Relaxed structures: Fm-3m BaF2(111) on R-3m CdCl2(0001)

7 cells of BaF2(111) on 9 of CdCl2(0001), with [3-1-2] along [1-210]; the film is strained by +0.0% and +0.0% in the plane and +0.1% along its normal. The learned potential PET-MAD placed the film on the substrate, for up to three pairs of terminations. DFT then relaxed up to 6 Å on each side of the interface, with the rest of the substrate held and the rest of the film rigid, and the same atoms of each slab alone.

The interface (42 Ba, 36 Cd, 72 Cl and 84 F atoms), relaxed in r2SCAN+rVV10:
234
Lattice="11.5204 0 0 -5.7602 9.977 0 0 0 56" pbc="T T F"
Cl 1.917 1.107 6.774
Cl 5.757 1.107 6.774
Cl 9.598 1.107 6.774
Cl -0.003 4.432 6.774
Cl 3.837 4.432 6.774
Cl 7.677 4.432 6.774
Cl -1.923 7.758 6.774
Cl 1.917 7.758 6.774
Cl 5.757 7.758 6.774
Cd 3.838 -0.001 8.218
Cd 7.678 -0.001 8.218
Cd 11.518 -0.001 8.218
Cd 1.918 3.325 8.218
Cd 5.758 3.325 8.218
Cd 9.598 3.325 8.218
Cd -0.002 6.651 8.218
Cd 3.838 6.651 8.218
Cd 7.678 6.651 8.218
Cl -0.002 2.217 9.653
Cl 3.838 2.217 9.653
Cl 7.678 2.217 9.653
Cl -1.923 5.542 9.653
Cl 1.918 5.542 9.653
Cl 5.758 5.542 9.653
Cl -3.843 8.868 9.653
Cl -0.002 8.868 9.653
Cl 3.838 8.868 9.653
Cl 0 0 12.615
Cl 3.84 0 12.615
Cl 7.68 0 12.615
Cl -1.92 3.326 12.615
Cl 1.92 3.326 12.615
Cl 5.76 3.326 12.615
Cl -3.84 6.651 12.615
Cl 0 6.651 12.615
Cl 3.84 6.651 12.615
Cd 0 2.217 14.055
Cd 3.84 2.217 14.055
Cd 7.68 2.217 14.055
Cd -1.92 5.543 14.055
Cd 1.92 5.543 14.055
Cd 5.76 5.543 14.055
Cd -3.84 8.868 14.055
Cd 0 8.868 14.055
Cd 3.84 8.868 14.055
Cl 1.92 1.109 15.494
Cl 5.76 1.109 15.494
Cl 9.6 1.109 15.494
Cl 0 4.434 15.494
Cl 3.84 4.434 15.494
Cl 7.68 4.434 15.494
Cl -1.92 7.76 15.494
Cl 1.92 7.76 15.494
Cl 5.76 7.76 15.494
Cl 0 2.217 18.407
Cl 3.84 2.217 18.407
Cl 7.68 2.217 18.407
Cl -1.92 5.543 18.407
Cl 1.92 5.543 18.407
Cl 5.76 5.543 18.407
Cl -3.84 8.868 18.407
Cl 0 8.868 18.407
Cl 3.84 8.868 18.407
Cd 1.92 1.109 19.847
Cd 5.76 1.109 19.847
Cd 9.6 1.109 19.847
Cd 0 4.434 19.847
Cd 3.84 4.434 19.847
Cd 7.68 4.434 19.847
Cd -1.92 7.76 19.847
Cd 1.92 7.76 19.847
Cd 5.76 7.76 19.847
Cl 0 0 21.286
Cl 3.84 0 21.286
Cl 7.68 0 21.286
Cl -1.92 3.326 21.286
Cl 1.92 3.326 21.286
Cl 5.76 3.326 21.286
Cl -3.84 6.651 21.286
Cl 0 6.651 21.286
Cl 3.84 6.651 21.286
Cl 5.726 1.135 24.18
Cl 9.65 1.099 24.174
Cl 0.017 4.434 24.244
Cl 3.833 4.447 24.242
Cl 1.897 7.715 24.196
Cl 1.93 1.106 24.256
Cl 7.694 4.494 24.261
Cl -1.959 7.744 24.296
Cl 5.797 7.734 24.291
Cd 7.673 0.001 25.508
Cd -1.896 3.317 25.619
Cd 5.789 3.339 25.631
Cd 3.828 0.02 25.681
Cd 1.924 3.323 25.685
Cd 3.835 6.639 25.669
Cd -0.012 6.67 25.684
Cd 5.752 9.947 25.678
Cd -3.827 6.651 25.834
Cl 7.731 2.188 27.002
Cl 3.758 8.851 27.039
Cl 0.012 2.166 27.094
Cl 3.888 2.27 27.096
Cl 1.888 5.549 27.111
Cl 0 8.938 27.051
Cl -1.872 5.497 27.155
Cl 5.746 5.528 27.157
Cl -3.843 8.899 27.183
F -3.626 6.572 29.732
F 2.965 0.86 29.792
F -0.326 3.738 29.805
F 3.786 5.14 29.79
F 7.056 2.295 29.897
F 0.519 7.965 29.856
F 4.64 9.445 29.857
Ba 0.507 1.353 30.602
Ba 4.601 2.771 30.608
Ba 8.725 4.205 30.59
Ba 1.325 5.612 30.612
Ba 5.441 7.044 30.583
Ba -1.973 8.464 30.58
Ba 2.149 9.892 30.61
F 5.426 0.38 31.503
F 9.554 1.831 31.504
F 2.146 3.242 31.52
F 6.258 4.688 31.504
F -1.165 6.095 31.506
F 2.982 7.518 31.508
F -4.425 8.936 31.502
F 0.5 1.344 33.239
F 4.614 2.77 33.241
F 8.727 4.198 33.23
F 1.322 5.62 33.247
F 5.44 7.046 33.229
F -1.971 8.469 33.226
F 2.146 9.896 33.233
Ba 5.435 0.391 34.139
Ba 9.551 1.822 34.139
Ba 6.261 4.671 34.14
Ba -1.148 6.098 34.14
Ba 2.972 7.52 34.142
Ba -4.437 8.944 34.137
Ba 2.145 3.244 34.151
F 2.968 0.869 35.039
F 7.083 2.295 35.039
F -0.323 3.72 35.039
F 3.791 5.145 35.039
F -3.615 6.571 35.039
F 0.5 7.996 35.039
F 4.614 9.421 35.039
F 5.437 0.394 36.817
F 9.551 1.82 36.817
F 2.145 3.245 36.817
F 6.26 4.67 36.817
F -1.146 6.095 36.817
F 2.968 7.521 36.817
F -4.438 8.946 36.817
Ba 2.968 0.869 37.706
Ba 7.083 2.295 37.706
Ba -0.323 3.72 37.706
Ba 3.791 5.145 37.706
Ba -3.615 6.571 37.706
Ba 0.5 7.996 37.706
Ba 4.614 9.421 37.706
F 0.5 1.345 38.595
F 4.614 2.77 38.595
F 8.728 4.195 38.595
F 1.322 5.62 38.595
F 5.437 7.046 38.595
F -1.969 8.471 38.595
F 2.145 9.896 38.595
F 2.968 0.869 40.374
F 7.083 2.295 40.374
F -0.323 3.72 40.374
F 3.791 5.145 40.374
F -3.615 6.571 40.374
F 0.5 7.996 40.374
F 4.614 9.421 40.374
Ba 0.5 1.345 41.263
Ba 4.614 2.77 41.263
Ba 8.728 4.195 41.263
Ba 1.322 5.62 41.263
Ba 5.437 7.046 41.263
Ba -1.969 8.471 41.263
Ba 2.145 9.896 41.263
F 5.437 0.394 42.152
F 9.551 1.82 42.152
F 2.145 3.245 42.152
F 6.26 4.67 42.152
F -1.146 6.095 42.152
F 2.968 7.521 42.152
F -4.438 8.946 42.152
F 0.5 1.345 43.93
F 4.614 2.77 43.93
F 8.728 4.195 43.93
F 1.322 5.62 43.93
F 5.437 7.046 43.93
F -1.969 8.471 43.93
F 2.145 9.896 43.93
Ba 5.435 0.39 44.83
Ba 9.55 1.815 44.83
Ba 2.144 3.241 44.83
Ba 6.258 4.666 44.83
Ba -1.148 6.091 44.83
Ba 2.967 7.516 44.83
Ba -4.439 8.942 44.83
F 2.968 0.869 45.74
F 7.083 2.295 45.74
F -0.323 3.72 45.74
F 3.791 5.145 45.74
F -3.615 6.571 45.74
F 0.499 7.996 45.74
F 4.614 9.421 45.74
F 5.441 0.391 47.477
F 9.555 1.816 47.477
F 2.149 3.242 47.477
F 6.264 4.667 47.477
F -1.142 6.092 47.477
F 2.972 7.518 47.477
F -4.434 8.943 47.477
Ba 2.972 0.863 48.384
Ba 7.087 2.288 48.384
Ba -0.319 3.714 48.384
Ba 3.795 5.139 48.384
Ba -3.611 6.564 48.384
Ba 0.504 7.989 48.384
Ba 4.618 9.415 48.384
F 0.504 1.342 49.21
F 4.618 2.767 49.21
F 8.733 4.193 49.21
F 1.327 5.618 49.21
F 5.441 7.043 49.21
F -1.965 8.469 49.21
F 2.15 9.894 49.21

The strained slab of Fm-3m BaF2(111) alone (42 Ba and 84 F atoms), relaxed in r2SCAN+rVV10:
126
Lattice="11.5204 0 0 -5.7602 9.977 0 0 0 33.6" pbc="T T F"
F 2.971 0.866 7.078
F 7.087 2.291 7.079
F -0.32 3.716 7.076
F 3.793 5.141 7.076
F -3.611 6.567 7.078
F 0.501 7.992 7.079
F 4.616 9.418 7.076
Ba 0.499 1.34 7.902
Ba 4.614 2.766 7.903
Ba 8.73 4.191 7.902
Ba 1.322 5.616 7.902
Ba 5.435 7.042 7.903
Ba -1.97 8.466 7.901
Ba 2.144 9.893 7.903
F 5.439 0.392 8.809
F 9.554 1.816 8.808
F 2.148 3.241 8.808
F 6.261 4.666 8.808
F -1.144 6.09 8.807
F 2.97 7.515 8.808
F -4.435 8.944 8.808
F 0.504 1.347 10.544
F 4.618 2.771 10.544
F 8.73 4.196 10.543
F 1.325 5.622 10.543
F 5.439 7.048 10.545
F -1.966 8.471 10.543
F 2.148 9.898 10.543
Ba 5.44 0.395 11.455
Ba 9.554 1.819 11.454
Ba 2.148 3.244 11.453
Ba 6.262 4.67 11.453
Ba -1.144 6.095 11.453
Ba 2.97 7.52 11.453
Ba -4.436 8.947 11.454
F 2.971 0.87 12.353
F 7.086 2.296 12.353
F -0.32 3.721 12.353
F 3.794 5.146 12.353
F -3.611 6.572 12.353
F 0.503 7.997 12.353
F 4.617 9.422 12.353
F 5.44 0.395 14.131
F 9.555 1.821 14.131
F 2.149 3.246 14.131
F 6.263 4.671 14.131
F -1.143 6.096 14.131
F 2.972 7.522 14.131
F -4.434 8.947 14.131
Ba 2.971 0.87 15.02
Ba 7.086 2.296 15.02
Ba -0.32 3.721 15.02
Ba 3.794 5.146 15.02
Ba -3.611 6.572 15.02
Ba 0.503 7.997 15.02
Ba 4.617 9.422 15.02
F 0.503 1.346 15.91
F 4.617 2.771 15.91
F 8.732 4.196 15.91
F 1.326 5.621 15.91
F 5.44 7.047 15.91
F -1.966 8.472 15.91
F 2.149 9.897 15.91
F 2.971 0.87 17.688
F 7.086 2.296 17.688
F -0.32 3.721 17.688
F 3.794 5.146 17.688
F -3.611 6.572 17.688
F 0.503 7.997 17.688
F 4.617 9.422 17.688
Ba 0.503 1.346 18.577
Ba 4.617 2.771 18.577
Ba 8.732 4.196 18.577
Ba 1.326 5.621 18.577
Ba 5.44 7.047 18.577
Ba -1.966 8.472 18.577
Ba 2.149 9.897 18.577
F 5.44 0.395 19.466
F 9.555 1.821 19.466
F 2.149 3.246 19.466
F 6.263 4.671 19.466
F -1.143 6.096 19.466
F 2.972 7.522 19.466
F -4.434 8.947 19.466
F 0.503 1.346 21.245
F 4.617 2.771 21.245
F 8.732 4.196 21.245
F 1.326 5.621 21.245
F 5.44 7.047 21.245
F -1.966 8.472 21.245
F 2.149 9.897 21.245
Ba 5.439 0.391 22.145
Ba 9.553 1.816 22.145
Ba 2.147 3.242 22.145
Ba 6.261 4.667 22.145
Ba -1.145 6.092 22.145
Ba 2.97 7.518 22.145
Ba -4.436 8.943 22.145
F 2.971 0.87 23.054
F 7.086 2.296 23.054
F -0.32 3.721 23.054
F 3.794 5.146 23.054
F -3.612 6.572 23.054
F 0.503 7.997 23.054
F 4.617 9.422 23.054
F 5.444 0.392 24.791
F 9.559 1.817 24.791
F 2.153 3.243 24.791
F 6.267 4.668 24.791
F -1.139 6.093 24.791
F 2.975 7.519 24.791
F -4.431 8.944 24.791
Ba 2.976 0.864 25.698
Ba 7.09 2.289 25.698
Ba -0.316 3.715 25.698
Ba 3.799 5.14 25.698
Ba -3.607 6.565 25.698
Ba 0.507 7.99 25.698
Ba 4.622 9.416 25.698
F 0.507 1.343 26.524
F 4.622 2.768 26.524
F 8.736 4.194 26.524
F 1.33 5.619 26.524
F 5.444 7.044 26.524
F -1.961 8.47 26.524
F 2.153 9.895 26.524
